Relaxed crystal structures

Cu2GaO4 (Imma), relaxed in r2SCAN+U+rVV10:
{"group": "Imma", "cell": {"a": 5.741, "b": 5.681, "c": 8.626}, "sites": [["Cu", "4a", 0, 0, 0], ["Cu", "4d", 0.25, 0.25, 0.75], ["Ga", "4e", 0, 0.25, 0.3908], ["O", "8h", 0, -0.0111, 0.2607], ["O", "8i", 0.2352, 0.25, 0.9831]]}

CuCr2O6 (P42/mnm), relaxed in r2SCAN+U+rVV10:
{"group": "P4_2/mnm", "cell": {"a": 4.391, "c": 8.766}, "sites": [["Cu", "2a", 0, 0, 0], ["Cr", "4e", 0, 0, 0.3364], ["O", "4f", 0.3099, 0.3099, 0], ["O", "8j", 0.2943, 0.2943, 0.3255]]}

CuRhO3 (P-1), relaxed in r2SCAN+U+rVV10:
{"group": "P-1", "cell": {"a": 5.264, "b": 5.759, "c": 5.533, "alpha": 51.4, "beta": 56.49, "gamma": 57.02}, "sites": [["Cu", "2i", 0.3379, 0.3691, 0.3631], ["Rh", "2i", 0.1607, 0.1569, 0.1564], ["O", "2i", 0.5784, 0.8979, 0.2322], ["O", "2i", 0.2531, 0.5527, 0.9487], ["O", "2i", 0.971, 0.2244, 0.549]]}

LiCu4Mg27O32 (Pm-3m), relaxed in r2SCAN+U+rVV10:
{"group": "Pm-3m", "cell": {"a": 8.38}, "sites": [["Cu", "1a", 0, 0, 0], ["Cu", "3d", 0.5, 0, 0], ["Li", "1b", 0.5, 0.5, 0.5], ["Mg", "3c", 0, 0.5, 0.5], ["Mg", "12i", 0, 0.2486, 0.2486], ["Mg", "12j", 0.5, 0.2528, 0.2528], ["O", "6e", 0.24, 0, 0], ["O", "12h", 0.2455, 0.5, 0], ["O", "6f", 0.2415, 0.5, 0.5], ["O", "8g", 0.2494, 0.2494, 0.2494]]}

CuNi2O4 (P-1), relaxed in r2SCAN+U+rVV10:
{"group": "P-1", "cell": {"a": 2.969, "b": 4.855, "c": 5.422, "alpha": 114.14, "beta": 100.35, "gamma": 84.44}, "sites": [["Cu", "1d", 0.5, 0, 0], ["Ni", "2i", 0.2547, 0.7416, 0.4673], ["O", "2i", 0.7088, 0.848, 0.2833], ["O", "2i", 0.2323, 0.3171, 0.2966]]}

CuCoGeO4 (Imma), relaxed in r2SCAN+U+rVV10:
{"group": "Imma", "cell": {"a": 5.688, "b": 5.769, "c": 8.751}, "sites": [["Cu", "4a", 0, 0, 0], ["Co", "4d", 0.25, 0.25, 0.75], ["Ge", "4e", 0, 0.25, 0.3816], ["O", "8h", 0, 0.0026, 0.2657], ["O", "8i", 0.2409, 0.25, 0.9995]]}

CuCoO3 (P-1), relaxed in r2SCAN+U+rVV10:
{"group": "P-1", "cell": {"a": 5.127, "b": 5.554, "c": 5.417, "alpha": 51.13, "beta": 54.68, "gamma": 55.42}, "sites": [["Cu", "2i", 0.3381, 0.3575, 0.3683], ["Co", "2i", 0.1649, 0.1616, 0.1494], ["O", "2i", 0.5842, 0.9082, 0.2173], ["O", "2i", 0.2398, 0.5484, 0.9553], ["O", "2i", 0.9679, 0.2065, 0.5486]]}

CuIr2O6 (P42/mnm), relaxed in r2SCAN+U+rVV10:
{"group": "P4_2/mnm", "cell": {"a": 4.445, "c": 9.374}, "sites": [["Cu", "2a", 0, 0, 0], ["Ir", "4e", 0, 0, 0.3324], ["O", "4f", 0.3084, 0.3084, 0], ["O", "8j", 0.3029, 0.3029, 0.3294]]}

CuIr2O6 (C2/m), relaxed in r2SCAN+U+rVV10:
{"group": "C2/m", "cell": {"a": 5.287, "b": 8.572, "c": 4.312, "beta": 95.19}, "sites": [["Cu", "2a", 0, 0, 0], ["Ir", "4h", 0, 0.3304, 0.5], ["O", "4i", 0.6258, 0, 0.2627], ["O", "8j", 0.1625, 0.1743, 0.2558]]}

CuAs2O4 (P42/mbc), relaxed in r2SCAN+U+rVV10:
{"group": "P4_2/mbc", "cell": {"a": 8.525, "c": 5.535}, "sites": [["Cu", "4d", 0, 0.5, 0.25], ["As", "8h", 0.1986, 0.1606, 0], ["O", "8g", 0.6996, 0.1996, 0.25], ["O", "8h", 0.0974, 0.6268, 0]]}

CuAs2O4 (P42/mbc), relaxed in HSE06+D3:
{"group": "P4_2/mbc", "cell": {"a": 8.537, "c": 5.527}, "sites": [["Cu", "4d", 0, 0.5, 0.25], ["As", "8h", 0.1994, 0.1602, 0], ["O", "8g", 0.7021, 0.2021, 0.25], ["O", "8h", 0.0987, 0.6233, 0]]}
